Relaxed crystal structures

SrAs2P (C2/m), relaxed in r2SCAN:
{"group": "C2/m", "cell": {"a": 9.518, "b": 7.603, "c": 5.879, "beta": 113.1}, "sites": [["Sr", "4i", 0.1691, 0, 0.3478], ["As", "8j", 0.1322, 0.2407, 0.8085], ["P", "4i", 0.5028, 0, 0.8101]]}
